Relaxed structures from a DFT study of Sn on Si's site at the 30° Shockley partial in Si (Fd-3m)

They can include metastable forms and reference structures, such as a clean host or a free molecule. Learned potentials proposed many of the starting structures, and made any amorphous part.

The defect in the dipole's cell (Si575Sn), relaxed in r2SCAN:
576
Lattice="20.5541 -18.8822 0.9265 19.5229 18.8822 -0.7957 0 0 15.3992" pbc="T T T"
Si 11.993 9.029 -0.319
Si 27.558 9.848 -0.278
Si 16.499 5.888 -0.151
Si 25.384 6.668 -0.172
Si 25.362 9.02 -0.185
Si 14.234 9.807 -0.203
Si 14.261 12.174 -0.182
Si 21.002 2.738 -0.053
Si 16.548 3.532 -0.086
Si 23.204 3.529 -0.082
Si 23.171 5.882 -0.125
Si 18.725 6.667 -0.123
Si 18.707 9.023 -0.138
Si 20.931 9.805 -0.134
Si 20.94 12.162 -0.105
Si 23.159 12.949 -0.132
Si 16.503 12.95 -0.116
Si 23.194 15.306 -0.066
Si 16.562 15.309 -0.043
Si 18.804 16.105 -0.017
Si 12.379 -0.409 0.139
Si 18.91 -0.4 0.081
Si 14.55 0.39 0.067
Si 21.114 0.385 0.06
Si 12.422 -2.776 0.265
Si 25.757 -2.748 0.253
Si 28.089 -6.66 0.402
Si 10.288 -6.031 0.433
Si 10.284 -3.723 0.435
Si 30.331 -3.446 0.444
Si 8.043 -6.709 0.548
Si 30.324 -5.837 0.503
Si 5.877 -2.77 0.67
Si 32.608 -2.733 0.825
Si 5.952 -0.39 0.849
Si 3.788 0.41 0.941
Si 39.554 -0.409 1.066
Si 37.364 0.395 1.118
Si 4.066 2.765 1.163
Si 6.333 3.531 1.243
Si 32.834 -0.4 1.281
Si 6.377 5.896 1.319
Si 33.161 3.603 1.406
Si 30.991 2.798 1.518
Si 33.135 5.945 1.474
Si 8.626 6.649 1.518
Si 28.686 6.758 1.586
Si 28.677 9.087 1.612
Si 10.876 9.84 1.578
Si 9.185 -0.623 1.716
Si 10.949 2.695 1.68
Si 13.136 5.88 1.68
Si 26.505 5.893 1.744
Si 15.358 9.029 1.736
Si 24.318 2.742 1.838
Si 13.172 3.517 1.761
Si 26.51 3.534 1.778
Si 19.841 5.88 1.811
Si 15.367 6.667 1.758
Si 22.058 6.663 1.801
Si 22.038 9.016 1.788
Si 17.59 9.808 1.784
Si 24.253 9.8 1.75
Si 24.254 12.149 1.775
Si 17.608 12.167 1.812
Si 19.838 12.952 1.829
Si 28.829 -0.382 1.944
Si 24.471 0.387 1.938
Si 17.676 2.743 1.862
Si 19.892 3.525 1.867
Si 19.889 15.309 1.901
Si 22.114 16.106 1.883
Si 15.595 -0.399 2.041
Si 22.267 -0.404 1.976
Si 11.246 0.369 2.036
Si 17.8 0.391 2.003
Si 17.968 -16.118 2.095
Si 20.193 -15.321 2.079
Si 20.175 -3.538 2.112
Si 15.725 -2.752 2.127
Si 22.392 -2.757 2.118
Si 20.24 -12.964 2.15
Si 15.823 -12.158 2.203
Si 22.47 -12.179 2.167
Si 15.824 -9.807 2.228
Si 22.486 -9.82 2.196
Si 18.039 -9.027 2.191
Si 24.719 -9.042 2.243
Si 18.015 -6.673 2.178
Si 24.707 -6.681 2.222
Si 13.572 -5.902 2.241
Si 20.232 -5.892 2.169
Si 13.527 -3.549 2.191
Si 26.9 -3.53 2.22
Si 11.388 -9.06 2.346
Si 26.939 -5.893 2.3
Si 9.169 -2.882 2.327
Si 29.126 -2.709 2.301
Si 30.907 0.586 2.255
Si 29.201 -9.851 2.402
Si 11.376 -6.722 2.369
Si 31.452 -6.66 2.462
Si 6.941 -5.951 2.499
Si 6.96 -3.614 2.546
Si 33.703 -5.913 2.661
Si 33.751 -3.552 2.735
Si 7.256 0.367 2.697
Si 36.017 -2.778 2.816
Si 2.718 -0.407 2.859
Si 0.528 0.398 2.912
Si 36.296 -0.423 3.038
Si 34.129 0.37 3.13
Si 7.478 2.708 3.151
Si 34.201 2.753 3.307
Si 32.058 6.758 3.423
Si 9.748 3.434 3.536
Sn 29.782 3.744 3.535
Si 9.753 5.826 3.477
Si 29.792 6.231 3.545
Si 11.993 9.03 3.532
Si 11.988 6.649 3.578
Si 27.58 9.816 3.584
Si 14.316 2.737 3.728
Si 27.492 2.694 3.73
Si 16.494 5.883 3.7
Si 23.18 5.881 3.723
Si 18.72 6.664 3.728
Si 25.389 6.676 3.672
Si 18.707 9.022 3.711
Si 25.368 9.026 3.665
Si 14.232 9.811 3.651
Si 20.931 9.806 3.716
Si 14.255 12.179 3.676
Si 20.946 12.163 3.743
Si 16.497 12.952 3.741
Si 23.168 12.951 3.716
Si 27.666 0.354 3.842
Si 21.02 2.741 3.802
Si 16.541 3.525 3.767
Si 23.227 3.527 3.777
Si 16.55 15.311 3.817
Si 23.216 15.309 3.779
Si 18.79 16.105 3.84
Si 18.955 -0.394 3.919
Si 25.498 -0.431 3.914
Si 14.438 0.387 3.949
Si 21.159 0.389 3.899
Si 21.28 -16.116 3.996
Si 16.884 -15.32 4.045
Si 23.52 -15.321 4.021
Si 19.058 -2.747 4.027
Si 12.225 -0.428 4.047
Si 16.916 -12.962 4.11
Si 23.576 -12.962 4.095
Si 19.135 -12.176 4.084
Si 19.143 -9.819 4.113
Si 21.366 -9.039 4.118
Si 21.344 -6.684 4.103
Si 16.909 -5.883 4.105
Si 23.569 -5.91 4.132
Si 23.512 -3.557 4.066
Si 16.851 -3.533 4.052
Si 12.415 -2.773 4.122
Si 25.729 -2.77 4.107
Si 25.818 -12.187 4.161
Si 12.531 -9.802 4.243
Si 25.843 -9.82 4.183
Si 14.73 -9.007 4.163
Si 14.701 -6.664 4.155
Si 28.084 -9.041 4.299
Si 28.092 -6.661 4.252
Si 10.244 -5.913 4.292
Si 30.331 -5.843 4.349
Si 10.225 -3.552 4.299
Si 30.346 -3.456 4.288
Si 8.044 -6.72 4.407
Si 5.918 -2.789 4.513
Si 6.132 -0.428 4.636
Si 32.636 -2.751 4.657
Si 3.925 0.392 4.744
Si 30.949 0.584 4.727
Si 32.999 -0.428 5.028
Si 39.496 -0.409 4.957
Si 37.303 0.393 5.022
Si 4.085 2.756 5.002
Si 6.347 3.521 5.076
Si 6.386 5.889 5.16
Si 33.165 3.605 5.271
Si 33.138 5.946 5.326
Si 8.631 6.647 5.363
Si 10.875 9.842 5.429
Si 10.922 2.682 5.545
Si 31.014 2.784 5.503
Si 13.126 5.869 5.533
Si 28.684 6.763 5.532
Si 28.678 9.091 5.523
Si 13.157 3.502 5.616
Si 26.498 5.899 5.592
Si 15.361 6.66 5.609
Si 22.06 6.663 5.648
Si 15.357 9.022 5.585
Si 22.037 9.015 5.636
Si 17.59 9.803 5.633
Si 24.252 9.798 5.601
Si 24.25 12.146 5.63
Si 28.982 -0.368 5.691
Si 17.68 2.745 5.709
Si 24.311 2.741 5.728
Si 19.895 3.526 5.716
Si 26.499 3.542 5.665
Si 19.843 5.881 5.658
Si 17.612 12.163 5.659
Si 19.842 12.95 5.676
Si 19.896 15.308 5.743
Si 22.124 16.107 5.723
Si 15.631 -0.399 5.846
Si 17.826 0.392 5.824
Si 24.437 0.385 5.837
Si 20.187 -15.32 5.935
Si 22.241 -0.406 5.858
Si 17.961 -16.119 5.955
Si 20.236 -12.962 6.003
Si 15.826 -12.157 6.049
Si 22.466 -12.175 6.02
Si 22.486 -9.816 6.047
Si 18.039 -9.026 6.044
Si 18.013 -6.673 6.033
Si 20.229 -5.893 6.023
Si 13.533 -3.553 6.041
Si 20.172 -3.539 5.966
Si 15.731 -2.753 5.97
Si 22.387 -2.759 5.972
Si 11.089 0.35 5.987
Si 15.824 -9.806 6.079
Si 24.72 -9.036 6.096
Si 24.713 -6.674 6.072
Si 13.577 -5.904 6.085
Si 26.948 -5.884 6.147
Si 26.914 -3.518 6.065
Si 29.152 -2.698 6.135
Si 11.389 -9.061 6.175
Si 11.379 -6.726 6.173
Si 29.202 -9.852 6.251
Si 31.446 -6.657 6.317
Si 9.143 -2.872 6.305
Si 6.935 -5.955 6.355
Si 6.942 -3.618 6.424
Si 33.693 -5.903 6.522
Si 33.735 -3.536 6.605
Si 35.997 -2.768 6.677
Si 2.781 -0.405 6.656
Si 0.589 0.398 6.721
Si 7.091 0.396 6.65
Si 36.159 -0.404 6.935
Si 9.141 -0.619 6.961
Si 33.952 0.418 7.041
Si 7.45 2.726 7.02
Si 34.193 2.78 7.175
Si 9.746 5.831 7.331
Si 32.032 6.717 7.273
Si 9.733 3.443 7.392
Si 29.852 3.537 7.411
Si 29.835 5.903 7.385
Si 11.984 6.65 7.428
Si 11.993 9.03 7.381
Si 27.558 9.847 7.448
Si 16.499 5.887 7.549
Si 25.382 6.67 7.524
Si 25.361 9.021 7.517
Si 14.234 9.808 7.498
Si 14.261 12.175 7.52
Si 27.847 0.412 7.633
Si 14.329 2.737 7.574
Si 27.657 2.758 7.559
Si 16.548 3.531 7.615
Si 23.204 3.528 7.641
Si 23.17 5.882 7.576
Si 18.725 6.666 7.577
Si 18.707 9.023 7.562
Si 20.931 9.805 7.566
Si 20.94 12.162 7.595
Si 23.159 12.949 7.569
Si 16.502 12.951 7.584
Si 23.194 15.305 7.634
Si 25.633 -0.4 7.732
Si 21.002 2.738 7.66
Si 16.562 15.311 7.658
Si 18.804 16.105 7.682
Si 21.294 -16.116 7.839
Si 12.379 -0.409 7.84
Si 18.91 -0.4 7.782
Si 14.55 0.39 7.767
Si 21.114 0.384 7.763
Si 16.887 -15.319 7.908
Si 23.533 -15.323 7.861
Si 23.583 -12.964 7.939
Si 19.134 -12.173 7.936
Si 16.839 -3.538 7.905
Si 23.53 -3.538 7.914
Si 19.046 -2.753 7.88
Si 16.913 -12.96 7.963
Si 25.825 -12.193 8.005
Si 19.147 -9.816 7.964
Si 25.846 -9.824 8.03
Si 14.708 -9.033 8.014
Si 21.371 -9.033 7.969
Si 14.682 -6.683 8.008
Si 21.354 -6.676 7.953
Si 16.892 -5.892 7.957
Si 23.581 -5.895 7.981
Si 12.422 -2.776 7.966
Si 25.756 -2.749 7.953
Si 12.494 -9.818 8.094
Si 28.084 -9.041 8.148
Si 28.089 -6.66 8.103
Si 10.287 -6.031 8.136
Si 10.283 -3.723 8.136
Si 30.329 -3.444 8.144
Si 30.324 -5.836 8.203
Si 8.043 -6.709 8.262
Si 5.877 -2.771 8.37
Si 32.6 -2.716 8.526
Si 5.953 -0.39 8.548
Si 3.789 0.411 8.64
Si 39.556 -0.409 8.767
Si 37.367 0.396 8.819
Si 4.069 2.765 8.861
Si 6.335 3.532 8.942
Si 32.824 -0.374 8.98
Si 6.378 5.896 9.018
Si 33.121 3.607 9.13
Si 33.137 5.946 9.178
Si 8.627 6.649 9.217
Si 28.701 6.719 9.306
Si 28.687 9.059 9.33
Si 10.877 9.842 9.278
Si 9.185 -0.622 9.416
Si 10.948 2.695 9.379
Si 30.91 2.876 9.37
Si 13.135 5.88 9.379
Si 26.506 5.895 9.437
Si 15.358 9.028 9.436
Si 13.171 3.517 9.46
Si 26.546 3.541 9.49
Si 19.841 5.88 9.511
Si 15.367 6.667 9.458
Si 22.059 6.663 9.502
Si 22.037 9.016 9.489
Si 17.59 9.808 9.483
Si 24.252 9.799 9.452
Si 24.253 12.149 9.476
Si 17.608 12.168 9.512
Si 19.838 12.952 9.528
Si 28.831 -0.378 9.644
Si 24.477 0.389 9.64
Si 17.672 2.742 9.565
Si 24.346 2.743 9.554
Si 19.887 3.525 9.573
Si 19.889 15.309 9.6
Si 22.114 16.107 9.583
Si 15.594 -0.401 9.742
Si 22.271 -0.402 9.678
Si 11.245 0.369 9.736
Si 17.799 0.39 9.704
Si 17.983 -16.118 9.801
Si 20.203 -15.32 9.781
Si 20.244 -12.962 9.85
Si 20.177 -3.536 9.813
Si 15.724 -2.754 9.828
Si 22.395 -2.754 9.818
Si 15.825 -12.158 9.903
Si 22.472 -12.177 9.867
Si 15.823 -9.809 9.928
Si 22.488 -9.818 9.896
Si 18.039 -9.026 9.892
Si 24.72 -9.039 9.944
Si 18.015 -6.673 9.879
Si 24.709 -6.677 9.922
Si 13.57 -5.906 9.942
Si 20.232 -5.891 9.869
Si 13.526 -3.553 9.892
Si 26.903 -3.526 9.919
Si 11.387 -9.064 10.048
Si 26.941 -5.889 10
Si 9.169 -2.881 10.028
Si 29.127 -2.704 10
Si 30.892 0.612 9.962
Si 29.202 -9.85 10.102
Si 11.374 -6.726 10.07
Si 31.452 -6.658 10.162
Si 6.939 -5.947 10.205
Si 6.959 -3.61 10.248
Si 33.701 -5.905 10.36
Si 33.746 -3.54 10.435
Si 7.256 0.369 10.396
Si 36.015 -2.774 10.515
Si 2.72 -0.407 10.559
Si 0.531 0.399 10.611
Si 36.293 -0.419 10.737
Si 34.129 0.383 10.829
Si 7.478 2.709 10.85
Si 34.206 2.765 11.005
Si 32.03 6.717 11.122
Si 9.748 3.435 11.236
Si 29.79 3.724 11.241
Si 9.753 5.826 11.176
Si 29.787 6.031 11.244
Si 11.993 9.031 11.232
Si 11.988 6.65 11.277
Si 14.232 9.812 11.348
Si 27.582 9.811 11.284
Si 14.312 2.736 11.427
Si 27.653 2.769 11.417
Si 16.493 5.883 11.399
Si 23.183 5.881 11.423
Si 18.719 6.665 11.427
Si 25.394 6.672 11.372
Si 18.705 9.022 11.41
Si 25.368 9.023 11.365
Si 20.929 9.807 11.415
Si 14.255 12.181 11.372
Si 20.945 12.164 11.442
Si 16.497 12.953 11.439
Si 23.166 12.951 11.416
Si 27.698 0.402 11.541
Si 21.023 2.74 11.502
Si 16.535 3.525 11.466
Si 23.233 3.527 11.477
Si 16.55 15.313 11.515
Si 23.215 15.309 11.479
Si 18.79 16.105 11.538
Si 18.954 -0.397 11.619
Si 25.525 -0.398 11.614
Si 14.436 0.386 11.648
Si 21.159 0.388 11.599
Si 21.29 -16.116 11.695
Si 16.891 -15.315 11.743
Si 23.527 -15.32 11.721
Si 19.055 -2.75 11.727
Si 12.224 -0.429 11.746
Si 16.921 -12.958 11.809
Si 23.579 -12.961 11.795
Si 19.14 -12.172 11.784
Si 19.147 -9.815 11.813
Si 21.37 -9.033 11.818
Si 21.35 -6.676 11.803
Si 16.902 -5.892 11.805
Si 23.576 -5.898 11.831
Si 16.848 -3.54 11.752
Si 23.525 -3.541 11.766
Si 12.414 -2.774 11.822
Si 25.745 -2.746 11.806
Si 25.82 -12.185 11.86
Si 12.509 -9.834 11.943
Si 25.845 -9.818 11.882
Si 14.714 -9.029 11.863
Si 14.692 -6.68 11.855
Si 28.085 -9.038 11.999
Si 28.093 -6.659 11.951
Si 10.244 -5.914 11.992
Si 30.332 -5.84 12.049
Si 10.224 -3.553 11.999
Si 30.346 -3.452 11.987
Si 8.045 -6.723 12.107
Si 5.915 -2.784 12.212
Si 6.132 -0.424 12.336
Si 32.631 -2.734 12.357
Si 3.925 0.394 12.444
Si 30.937 0.609 12.416
Si 32.99 -0.403 12.727
Si 39.497 -0.409 12.656
Si 37.305 0.395 12.72
Si 4.087 2.757 12.703
Si 6.349 3.522 12.777
Si 6.386 5.889 12.86
Si 33.139 3.611 12.951
Si 33.143 5.949 13.022
Si 30.934 2.866 13.051
Si 8.632 6.647 13.063
Si 10.875 9.843 13.129
Si 10.92 2.682 13.245
Si 13.126 5.87 13.233
Si 28.698 6.724 13.21
Si 28.687 9.062 13.205
Si 13.156 3.502 13.316
Si 26.541 3.545 13.344
Si 26.501 5.898 13.297
Si 15.36 6.66 13.308
Si 22.061 6.663 13.346
Si 15.356 9.023 13.283
Si 22.036 9.016 13.334
Si 17.589 9.804 13.332
Si 24.252 9.796 13.299
Si 24.249 12.146 13.329
Si 28.989 -0.359 13.393
Si 17.676 2.744 13.406
Si 24.341 2.744 13.412
Si 19.89 3.526 13.41
Si 19.843 5.881 13.357
Si 17.612 12.163 13.358
Si 19.841 12.951 13.375
Si 19.896 15.308 13.443
Si 22.123 16.108 13.423
Si 15.629 -0.401 13.545
Si 17.825 0.392 13.523
Si 24.442 0.39 13.535
Si 17.972 -16.118 13.646
Si 20.196 -15.318 13.63
Si 22.246 -0.403 13.556
Si 20.24 -12.96 13.702
Si 15.829 -12.155 13.748
Si 22.469 -12.172 13.719
Si 22.489 -9.813 13.746
Si 18.039 -9.025 13.743
Si 18.014 -6.673 13.732
Si 20.23 -5.891 13.721
Si 13.533 -3.556 13.74
Si 20.174 -3.537 13.665
Si 15.729 -2.755 13.669
Si 22.39 -2.755 13.671
Si 11.088 0.35 13.686
Si 15.824 -9.806 13.778
Si 24.722 -9.033 13.795
Si 24.716 -6.67 13.771
Si 13.575 -5.908 13.784
Si 26.95 -5.879 13.846
Si 26.919 -3.511 13.765
Si 29.156 -2.691 13.835
Si 11.388 -9.066 13.872
Si 11.378 -6.73 13.871
Si 29.202 -9.852 13.95
Si 31.447 -6.657 14.016
Si 6.932 -5.949 14.049
Si 9.143 -2.871 14.004
Si 6.941 -3.614 14.121
Si 33.694 -5.903 14.217
Si 33.736 -3.537 14.297
Si 35.998 -2.768 14.375
Si 2.78 -0.405 14.356
Si 0.588 0.398 14.421
Si 7.091 0.397 14.351
Si 36.158 -0.404 14.631
Si 9.141 -0.619 14.66
Si 33.951 0.416 14.742
Si 7.449 2.726 14.722
Si 34.193 2.778 14.846
Si 29.852 3.537 15.043
Si 9.746 5.831 15.031
Si 32.033 6.718 14.968
Si 9.732 3.443 15.092
Si 29.836 5.904 15.088
Si 11.984 6.65 15.128
Si 27.849 0.414 15.334
Si 14.329 2.737 15.273
Si 27.66 2.759 15.263
Si 25.635 -0.398 15.433
Si 21.293 -16.116 15.539
Si 16.886 -15.319 15.586
Si 23.532 -15.323 15.562
Si 23.583 -12.963 15.638
Si 19.135 -12.173 15.635
Si 16.839 -3.538 15.603
Si 23.531 -3.537 15.613
Si 19.046 -2.752 15.578
Si 16.913 -12.96 15.66
Si 25.825 -12.193 15.705
Si 19.148 -9.816 15.662
Si 25.846 -9.824 15.729
Si 14.708 -9.033 15.713
Si 21.371 -9.032 15.668
Si 14.682 -6.683 15.707
Si 21.355 -6.675 15.652
Si 16.892 -5.892 15.656
Si 23.581 -5.894 15.68
Si 12.494 -9.817 15.793
Si 28.084 -9.041 15.847
